Relaxed point defects in BaLiCuS2 (Fddd)

Each is one defect in a periodic cell, named by the atoms that it adds and removes. Nearby atoms may have rearranged, and its site needn't be the most stable one. Unless it was free, the lattice is the bulk crystal's, which may come from another functional.

Li in place of one Ba atom (Ba15Cu16Li17S32, charge -1), relaxed in r2SCAN:
80
Lattice="-7.8383 7.8386 0 -11.7574 -3.9193 0 3.9191 0 12.7401" pbc="T T T"
Li -12.734 -0.978 0.014
Li -4.877 -0.978 0.025
Cu -14.694 0.991 0.034
Li -10.777 0.983 0.019
Cu -6.846 0.995 0.032
Li -2.933 0.99 0.049
Cu -12.738 2.941 0.027
Cu -4.892 2.95 0.047
Li -6.856 4.891 0.032
Cu -8.823 6.855 0.027
Li -8.824 2.943 0.052
Cu -10.788 4.897 0.06
S -10.7 -1.044 1.351
S -6.896 -1.004 1.36
S -2.911 -0.986 1.422
S -10.819 2.934 1.421
S -6.842 2.923 1.422
S -14.723 2.981 1.363
S -2.931 2.981 1.413
S -6.823 6.911 1.361
Li -8.898 -2.841 1.7
Ba -8.774 0.763 3.232
Ba -0.701 0.948 3.236
Ba -12.771 0.978 3.228
Ba -4.852 1.048 3.216
Ba -8.912 4.839 3.233
Ba -12.932 4.911 3.234
Ba -4.902 5.15 3.241
S -10.833 -0.965 5.038
S -2.952 -1 4.999
S -6.793 -0.924 5.031
S -14.684 2.885 5.048
S -10.775 2.935 5.014
S -6.884 2.933 4.999
S -2.922 2.949 5
S -6.877 6.825 5.058
Li -6.889 -2.941 6.334
Li -8.817 -1.015 6.329
Cu -10.764 -2.952 6.36
Cu -4.875 -0.98 6.397
Li -10.785 0.977 6.402
Cu -6.849 1.004 6.383
Li -2.927 0.979 6.371
Li -12.734 2.928 6.404
Cu -8.823 2.919 6.383
Li -4.898 2.947 6.372
Cu -0.995 2.954 6.398
Cu -10.795 4.891 6.369
Li -6.875 4.876 6.401
Cu -2.919 4.873 6.391
Li -8.834 6.84 6.395
Cu -4.907 6.857 6.383
S -8.835 -2.954 7.765
S -12.749 0.971 7.816
S -8.798 0.978 7.778
S -4.899 0.98 7.78
S -0.967 0.989 7.784
S -12.727 4.907 7.786
S -8.854 4.87 7.79
S -4.88 4.897 7.788
Ba -6.841 -0.97 9.526
Ba -2.963 -0.964 9.548
Ba -14.743 2.936 9.544
Ba -10.799 -0.991 9.559
Ba -10.745 2.925 9.56
Ba -6.875 2.938 9.567
Ba -2.916 2.937 9.574
Ba -6.828 6.86 9.555
S -8.838 -2.946 11.335
S -4.887 1.009 11.343
S -8.776 4.892 11.35
S -12.721 0.947 11.358
S -8.833 0.995 11.367
S -0.99 0.993 11.38
S -12.752 4.915 11.37
S -4.916 4.915 11.384
Cu -6.934 -2.968 12.641
Cu -4.863 -0.901 12.636
Li -12.731 2.892 12.682
Li -10.721 4.904 12.681

Ba in place of one S atom (Ba17Cu16Li16S31, charge +2), loosely relaxed in r2SCAN:
80
Lattice="-7.8383 7.8386 0 -11.7574 -3.9193 0 3.9191 0 12.7401" pbc="T T T"
Li -4.826 -1.061 0.013
Cu -6.746 0.923 0.04
Li -16.609 2.896 0.02
Cu -4.78 2.898 0.011
Li -14.648 4.847 0.017
Cu -10.735 4.784 0.032
Li -6.77 4.838 0.03
Cu -8.742 6.761 0.035
Li -2.859 0.812 0.14
Cu -14.73 1.076 0.108
Cu -12.831 2.97 0.12
Cu -10.498 -2.975 0.202
Cu -8.784 -1.284 0.245
Li -8.622 2.866 0.162
Ba -11.501 -0.196 0.962
S -6.76 -1.003 1.405
S -10.704 6.72 1.428
S -6.833 6.776 1.421
S -10.763 2.809 1.473
S -14.666 2.908 1.498
S -6.695 2.879 1.454
S -2.79 2.952 1.454
Ba -8.775 -3.002 3.191
Ba -4.872 0.952 3.221
Ba -12.697 4.943 3.224
Ba -8.826 4.859 3.227
Ba -4.92 4.884 3.239
Ba -0.981 0.809 3.286
Ba -8.624 1.017 3.303
Ba -13.003 1.192 3.665
S -10.829 -0.958 4.717
S -6.817 -0.984 4.992
S -2.959 -0.988 5.012
S -2.96 2.933 5.043
S -10.786 3 5.015
S -6.846 6.866 5.006
S -6.865 2.924 5.079
S -14.791 2.988 5.123
Li -8.832 -1.003 6.28
Li -10.781 0.99 6.289
Cu -0.953 2.867 6.3
Cu -4.894 -0.984 6.415
Li -0.989 -0.985 6.391
Cu -6.793 0.899 6.382
Cu 0.963 0.942 6.359
Li -2.964 0.96 6.418
Li -4.88 2.927 6.419
Cu -8.879 2.989 6.37
Cu -10.806 4.931 6.404
Li -6.864 4.944 6.385
Li -6.873 -2.888 6.452
Li -12.757 3.011 6.458
Cu -3.02 4.904 6.45
Cu -4.959 6.891 6.476
S -12.762 0.943 7.675
S -8.823 0.962 7.653
S -0.963 0.99 7.723
S -8.88 -2.903 7.779
S -4.902 0.949 7.829
S -12.732 4.942 7.798
S -8.855 4.927 7.769
S -4.9 4.927 7.807
Ba -10.888 -0.964 9.21
Ba -6.931 2.976 9.166
Ba -10.74 2.925 9.523
Ba -6.8 -1.016 9.642
Ba -2.947 -1.017 9.641
Ba -14.686 2.917 9.629
Ba -2.95 2.879 9.653
Ba -6.774 6.863 9.668
S -8.844 1.032 11.277
S -12.623 4.769 11.278
S -12.626 0.892 11.362
S -0.868 0.974 11.389
S -8.715 4.775 11.374
S -4.881 4.782 11.421
S -8.666 -2.955 11.518
S -4.88 0.846 11.544
Li -9.884 -1.032 11.991
Li -6.776 2.136 11.983

Ba in place of one S atom (Ba17Cu16Li16S31, charge +4), relaxed in r2SCAN:
80
Lattice="-7.8383 7.8386 0 -11.7574 -3.9193 0 3.9191 0 12.7401" pbc="T T T"
Li -4.9 -1.039 0.01
Cu -4.747 2.979 0.011
Li -6.792 4.907 0.018
Li -2.886 0.835 0.14
Cu -6.631 1.057 0.089
Li -16.606 2.93 0.085
Li -14.675 4.849 0.095
Cu -10.812 4.761 0.051
Cu -8.876 6.64 0.077
Cu -14.725 1.09 0.179
Cu -12.85 2.947 0.177
Li -8.648 2.888 0.174
Ba -11.138 -0.548 0.624
S -2.938 -1.117 1.441
S -6.911 -0.941 1.486
S -10.787 2.679 1.481
S -14.702 2.943 1.533
S -6.69 2.947 1.461
S -2.682 2.959 1.454
S -6.892 6.924 1.473
Ba -8.828 4.86 3.241
Ba -4.886 0.958 3.253
Ba -12.672 4.912 3.251
Ba -4.889 4.86 3.269
Ba -8.718 -3.076 3.372
Ba -1.07 0.817 3.378
Ba -8.623 1.094 3.417
Ba -12.935 1.138 3.509
S -10.796 -0.991 4.653
S -6.786 -0.997 5.013
S -2.961 -1.019 5.046
S -2.947 2.932 5.021
S -10.77 2.995 5.016
S -6.839 6.837 4.994
S -14.731 2.941 5.122
S -6.851 2.938 5.104
Li -8.828 -1.001 6.263
Li -10.783 0.976 6.277
Cu 0.96 0.969 6.295
Cu -0.974 2.888 6.308
Li -6.834 -2.926 6.435
Cu -4.877 -1.01 6.424
Cu -6.787 0.915 6.378
Li -2.953 0.968 6.4
Li -4.858 2.929 6.411
Li -12.713 2.971 6.44
Cu -8.877 2.995 6.39
Cu -10.794 4.899 6.423
Li -6.855 4.936 6.399
Cu -2.973 4.861 6.422
Li -8.805 6.83 6.386
Cu -4.947 6.853 6.43
S -8.826 0.965 7.649
S -8.879 -2.927 7.703
S -12.735 0.924 7.677
S -0.943 0.987 7.687
S -4.883 0.952 7.786
S -12.706 4.898 7.837
S -8.842 4.913 7.78
S -4.877 4.915 7.786
Ba -10.871 -0.998 9.206
Ba -6.89 2.97 9.172
Ba -6.838 -0.985 9.407
Ba -14.712 2.878 9.431
Ba -2.904 -0.983 9.453
Ba -10.74 2.931 9.587
Ba -2.916 2.92 9.643
Ba -6.805 6.837 9.65
S -8.82 1.017 11.332
S -8.816 -2.899 11.359
S -12.622 0.972 11.385
S -4.93 0.996 11.398
S -0.89 1.01 11.393
S -8.794 4.773 11.412
S -4.933 4.791 11.424
S -12.817 4.992 11.489
Li -9.938 -0.963 11.988
Li -6.84 2.199 11.986
Cu -6.949 -3.529 12.42
Cu -4.286 -0.887 12.433

Ba in place of one S atom (Ba17Cu16Li16S31, charge +3, atomic moments summing to 0.4 μB), loosely relaxed in r2SCAN:
80
Lattice="-7.8383 7.8386 0 -11.7574 -3.9193 0 3.9191 0 12.7401" pbc="T T T"
Li -4.857 -1.057 0.025
Cu -6.739 0.938 0.042
Li -16.589 2.877 0.043
Cu -4.777 2.919 0.021
Li -14.626 4.826 0.044
Li -6.776 4.862 0.036
Cu -8.765 6.746 0.03
Cu -14.715 1.073 0.141
Cu -12.833 2.944 0.149
Cu -10.754 4.792 0.055
Li -2.864 0.824 0.157
Li -8.634 2.863 0.191
Ba -11.397 -0.287 0.871
S -6.838 -0.993 1.428
S -10.724 6.724 1.439
S -6.845 6.846 1.431
S -10.783 2.766 1.489
S -14.679 2.919 1.515
S -6.693 2.896 1.461
S -2.749 2.961 1.463
Ba -8.764 -3.018 3.229
Ba -4.88 0.952 3.234
Ba -12.691 4.934 3.246
Ba -8.829 4.867 3.235
Ba -1.033 0.81 3.343
Ba -4.914 4.877 3.262
Ba -8.619 1.06 3.378
Ba -12.985 1.18 3.621
S -10.822 -0.968 4.701
S -6.809 -0.986 5.008
S -2.966 -0.995 5.034
S -2.959 2.935 5.043
S -10.781 3.001 5.022
S -6.845 6.863 5.004
S -6.861 2.934 5.104
S -14.779 2.98 5.119
Li -8.835 -1.007 6.282
Li -10.787 0.988 6.292
Cu 0.962 0.952 6.346
Cu -0.964 2.875 6.309
Cu -4.892 -0.992 6.431
Cu -6.785 0.904 6.391
Li -2.965 0.966 6.424
Li -4.871 2.932 6.429
Cu -8.882 2.998 6.385
Cu -10.803 4.922 6.418
Cu -3.01 4.898 6.442
Li -6.861 4.952 6.398
Li -8.822 6.849 6.397
Li -6.866 -2.901 6.451
Li -12.748 3 6.453
Cu -4.957 6.885 6.46
S -12.761 0.938 7.68
S -8.825 0.963 7.654
S -0.959 0.99 7.72
S -8.883 -2.913 7.771
S -4.896 0.953 7.834
S -12.726 4.926 7.815
S -8.854 4.93 7.782
S -4.891 4.932 7.81
Ba -10.892 -0.968 9.214
Ba -6.925 2.98 9.169
Ba -6.825 -0.996 9.543
Ba -10.736 2.917 9.536
Ba -2.93 -1.003 9.585
Ba -14.697 2.901 9.569
Ba -2.941 2.891 9.661
Ba -6.783 6.856 9.672
S -8.841 1.032 11.291
S -12.651 4.804 11.317
S -12.62 0.908 11.376
S -0.879 0.981 11.409
S -8.728 4.767 11.396
S -4.897 4.777 11.439
S -8.67 -2.926 11.515
S -4.92 0.843 11.556
Li -9.914 -1.009 11.988
Li -6.796 2.19 11.98
Cu -6.63 -3.14 12.713
Cu -4.694 -1.226 12.721

Ba in place of one Li atom (Ba17Cu16Li15S32, charge +1), loosely relaxed in r2SCAN:
80
Lattice="-7.8383 7.8386 0 -11.7574 -3.9193 0 3.9191 0 12.7401" pbc="T T T"
Cu -12.773 2.947 0.033
Li -8.834 2.986 0.034
Li -14.711 4.901 0.013
Li -5.06 -1.081 0.053
Cu -6.907 0.998 0.063
Cu -10.942 4.777 0.051
Cu -8.864 6.073 0.544
S -6.955 6.962 1.301
S -10.77 -0.984 1.384
S -6.915 -0.953 1.427
S -10.812 2.882 1.432
S -14.727 2.959 1.393
S -6.843 2.96 1.407
S -2.98 3.109 1.416
S -10.867 6.432 1.748
Ba -8.867 -2.927 3.159
Ba -12.766 0.977 3.183
Ba -8.818 0.969 3.165
Ba -4.904 4.934 3.183
Ba -4.97 0.964 3.301
Ba -12.825 4.789 3.345
Ba -0.912 0.965 3.379
Ba -8.851 4.77 3.452
S -10.801 -0.976 4.968
S -6.85 -0.966 4.998
S -14.739 2.892 4.997
S -10.776 2.925 5.036
S -6.863 2.903 5.015
S -2.921 2.951 4.959
S -6.857 6.847 4.981
S -2.957 -0.974 5.066
Cu -10.776 -2.919 6.318
Li -8.816 -0.968 6.336
Cu -4.897 6.849 6.341
Li -6.875 -2.945 6.359
Cu -12.748 -0.952 6.356
Li -0.994 -0.971 6.393
Cu -4.902 -0.942 6.394
Li -10.778 0.977 6.371
Cu -6.833 0.979 6.375
Li -2.916 1.012 6.384
Li -12.754 2.923 6.385
Cu -8.819 2.919 6.403
Li -4.875 2.969 6.354
Cu -10.784 4.891 6.398
Li -6.839 4.869 6.369
Cu -2.927 4.881 6.352
S -8.858 -2.954 7.659
S -12.749 0.973 7.74
S -8.785 0.998 7.736
S -4.858 1.048 7.718
S -0.938 1.019 7.736
S -12.724 4.921 7.725
S -8.819 4.887 7.741
S -4.872 4.916 7.747
Ba -6.826 6.847 9.281
Ba -10.757 -0.902 9.423
Ba -6.682 -0.815 9.396
Ba -2.955 -0.965 9.545
Ba -14.672 2.979 9.513
Ba -10.753 2.98 9.547
Ba -2.927 2.984 9.514
Ba -6.893 2.972 9.577
S -8.391 -2.638 10.94
S -12.709 0.987 11.317
S -1.168 1.036 11.278
S -8.837 1.108 11.316
S -12.674 4.948 11.328
S -8.804 4.937 11.333
S -4.965 4.97 11.334
S -4.887 1.019 11.358
Li -8.669 -0.788 12.633
Cu -6.836 -2.852 12.664
Cu -4.906 -0.956 12.711
Ba 1.305 0.692 12.668
Cu -10.776 1.044 12.69
Li -6.838 1.018 12.727
Li -12.752 2.977 12.692
Cu -1.017 2.978 12.73
Li -2.867 4.879 12.687

Ba in place of one Cu atom (Ba17Cu15Li16S32, charge +1), loosely relaxed in r2SCAN:
80
Lattice="-7.8383 7.8386 0 -11.7574 -3.9193 0 3.9191 0 12.7401" pbc="T T T"
Cu -14.693 0.992 0.002
Li -16.46 2.8 0.013
Cu -12.739 2.939 0.02
Li -8.81 2.975 0.026
Li -14.587 4.892 0.046
Cu -10.926 4.831 0.052
Cu -8.881 6.153 0.468
S -6.851 -0.989 1.421
S -2.927 -0.929 1.399
S -14.652 2.936 1.43
S -6.823 2.856 1.392
S -10.777 2.978 1.421
S -2.954 2.96 1.391
S -10.797 -0.782 1.523
S -6.871 6.411 1.685
Ba -12.758 1.005 3.212
Ba -8.767 0.987 3.164
Ba -4.936 0.975 3.157
Ba -12.691 4.91 3.184
Ba -4.818 4.819 3.259
Ba -8.807 -2.954 3.372
Ba -1.014 0.975 3.412
Ba -8.859 4.801 3.417
S -10.8 -0.984 5.009
S -6.835 -0.952 4.966
S -2.965 -0.992 5.019
S -14.709 2.93 4.981
S -10.78 2.932 5.014
S -6.864 2.924 5.007
S -2.928 2.935 5.006
S -6.853 6.873 5.047
Li -6.834 -2.92 6.321
Li -8.813 -0.953 6.343
Li -12.737 2.962 6.336
Cu -2.966 4.898 6.34
Cu -10.784 -2.925 6.383
Cu -4.912 -0.954 6.364
Li -0.982 -0.978 6.408
Li -10.782 0.99 6.355
Cu -6.846 0.987 6.351
Li -2.961 0.986 6.39
Cu -8.819 2.937 6.385
Li -4.903 2.932 6.379
Cu -0.998 2.955 6.371
Cu -10.783 4.888 6.385
Li -6.856 4.891 6.396
Cu -4.898 6.837 6.364
S -8.799 -2.946 7.657
S -12.791 1.006 7.696
S -8.796 1.006 7.728
S -4.913 0.992 7.746
S -0.975 1.013 7.735
S -12.732 4.928 7.724
S -8.833 4.889 7.747
S -4.889 4.896 7.751
Ba -14.718 2.906 9.274
Ba -10.91 -0.858 9.399
Ba -6.856 -0.897 9.378
Ba -2.922 -0.933 9.476
Ba -10.711 2.976 9.517
Ba -6.845 6.906 9.533
Ba -2.926 2.932 9.576
Ba -6.877 2.983 9.573
S -9.166 -2.635 10.969
S -12.463 4.965 11.237
S -12.706 0.992 11.32
S -4.909 1.011 11.324
S -1.035 1.012 11.318
S -8.836 1.098 11.321
S -8.758 4.928 11.326
S -4.845 4.963 11.321
Cu -4.569 -0.904 12.551
Ba -7.027 -3.13 12.688
Li -0.985 -0.943 12.708
Li -8.974 -0.782 12.664
Li -6.854 1.027 12.723
Cu -2.902 1.015 12.721
Li 0.958 1.018 12.679
Cu -0.937 2.937 12.722
Li -2.847 4.765 12.72

Cu in place of one S atom (Ba16Cu17Li16S31, charge +1), loosely relaxed in r2SCAN:
80
Lattice="-7.8383 7.8386 0 -11.7574 -3.9193 0 3.9191 0 12.7401" pbc="T T T"
Li -4.923 -0.979 0
Cu -14.715 0.985 0.014
Cu -6.823 1.009 0.017
Li -2.948 0.971 0.017
Li -16.654 2.942 0.02
Li -8.81 2.945 0.025
Cu -12.743 2.951 0.013
Li -14.702 4.894 0.025
Cu -10.801 4.879 0.016
Li -6.86 4.927 0.003
Cu -8.842 6.833 0.002
Cu -10.674 -1.085 1.429
S -2.946 -1.011 1.392
S -6.934 -0.949 1.398
S -14.684 2.927 1.4
S -10.795 2.921 1.406
S -6.825 2.956 1.394
S -2.931 2.955 1.399
S -6.892 6.936 1.398
Ba -1.011 0.931 3.235
Ba -12.825 1.019 3.222
Ba -8.739 1.045 3.244
Ba -4.926 0.977 3.19
Ba -12.683 4.911 3.192
Ba -8.849 4.901 3.193
Ba -4.87 4.881 3.187
Ba -8.786 -3.018 3.271
S -10.791 -0.997 4.839
S -6.825 -0.972 5.001
S -2.965 -0.994 5.011
S -14.702 2.919 5.024
S -6.872 2.928 5.013
S -2.93 2.946 4.996
S -10.758 2.968 4.995
S -6.84 6.858 4.995
Cu -10.789 -2.923 6.332
Cu -12.717 -0.993 6.338
Li -8.82 -0.979 6.346
Li -10.774 0.974 6.34
Li -6.844 -2.933 6.4
Cu -4.901 -0.98 6.406
Cu -6.845 0.972 6.391
Li -2.945 0.982 6.388
Li -12.72 2.942 6.393
Li -4.896 2.935 6.388
Cu -8.822 2.951 6.398
Cu -10.776 4.9 6.391
Li -6.857 4.898 6.388
Cu -2.935 4.882 6.385
Cu -4.903 6.85 6.396
Li -8.815 6.853 6.383
S -8.853 -2.942 7.735
S -12.734 0.945 7.733
S -8.811 0.983 7.74
S -0.945 1.003 7.736
S -4.911 0.972 7.784
S -12.715 4.908 7.784
S -8.83 4.894 7.771
S -4.877 4.908 7.765
Ba -10.82 -0.972 9.546
Ba -2.961 -0.985 9.541
Ba -14.713 2.931 9.526
Ba -6.828 -0.968 9.557
Ba -10.745 2.943 9.556
Ba -6.906 2.93 9.558
Ba -2.889 2.941 9.571
Ba -6.84 6.865 9.567
S -8.792 -2.949 11.376
S -12.726 0.986 11.355
S -8.837 0.993 11.371
S -4.885 0.956 11.392
S -0.995 1.001 11.357
S -12.777 4.933 11.384
S -8.822 4.884 11.367
S -4.926 4.908 11.368
Cu -6.851 -2.984 12.69
Li -8.896 -0.979 12.684
Cu -4.857 -0.993 12.694
Li -6.863 1.05 12.69
Cu -0.96 2.957 12.736

Cu in place of one Ba atom (Ba15Cu17Li16S32, charge -1), relaxed in r2SCAN:
80
Lattice="-7.8383 7.8386 0 -11.7574 -3.9193 0 3.9191 0 12.7401" pbc="T T T"
Li -16.659 2.973 0.02
Li -14.725 4.914 0.03
S -10.778 -0.952 1.304
S -6.819 -0.904 1.314
S -14.636 2.888 1.317
S -6.921 6.83 1.289
S -2.927 -0.992 1.364
S -10.796 2.946 1.352
S -6.838 2.94 1.364
S -2.948 2.956 1.35
Ba -8.767 0.736 3.105
Ba -0.646 0.946 3.101
Ba -12.758 0.966 3.116
Ba -4.841 1.061 3.115
Ba -8.923 4.836 3.139
Ba -12.983 4.904 3.132
Ba -4.914 5.181 3.126
Cu -8.821 -2.459 4.875
S -3.013 -1.032 4.936
S -10.788 2.905 4.943
S -6.886 2.891 4.934
S -2.879 2.936 4.935
S -6.929 -1.055 5.04
S -10.723 -1.031 5.007
S -14.695 2.907 5.021
S -6.908 6.806 4.992
Cu -16.676 3.08 6.223
Cu -14.67 0.945 6.331
Cu -6.878 1.002 6.339
Li -2.94 0.953 6.295
Cu -8.837 2.94 6.306
Li -4.888 2.942 6.296
Cu -10.79 4.859 6.31
Li -6.87 4.856 6.344
Li -8.876 6.814 6.335
Cu -4.884 -1.025 6.38
Cu 0.963 0.919 6.378
Li -10.763 0.986 6.358
Li -12.715 2.905 6.367
Cu -0.976 2.906 6.351
Li -14.643 4.844 6.446
Li -8.811 -0.869 6.583
S -12.729 0.932 7.747
S -4.927 0.948 7.701
S -0.973 0.959 7.728
S -8.85 4.867 7.736
S -4.872 4.919 7.701
S -8.828 -2.946 7.788
S -8.802 1.053 7.786
S -12.697 4.878 7.779
Ba -6.878 2.948 9.531
Ba -2.919 2.926 9.504
Ba -6.841 6.843 9.531
Ba -10.824 -0.974 9.587
Ba -6.809 -0.976 9.6
Ba -2.952 -0.977 9.554
Ba -14.713 2.918 9.574
Ba -10.758 2.938 9.576
S -8.805 -2.965 11.318
S -12.732 0.974 11.321
S -8.831 0.99 11.303
S -4.866 0.982 11.305
S -0.974 1.008 11.297
S -12.75 4.923 11.339
S -8.807 4.896 11.318
S -4.933 4.883 11.292
Cu -6.845 -2.934 12.733
Li -8.82 -0.976 12.703
Cu -4.88 -0.971 12.729
Li -0.957 -0.961 12.699
Cu -10.782 0.964 12.71
Li -6.859 0.997 12.697
Cu -2.903 1.023 12.709
Li 0.996 0.977 12.725
Cu -8.796 2.946 12.7
Li -4.896 2.93 12.726
Cu -0.986 2.957 12.72
Cu -6.879 4.901 12.729
Li -2.959 4.877 12.698
Cu -4.941 6.813 12.701
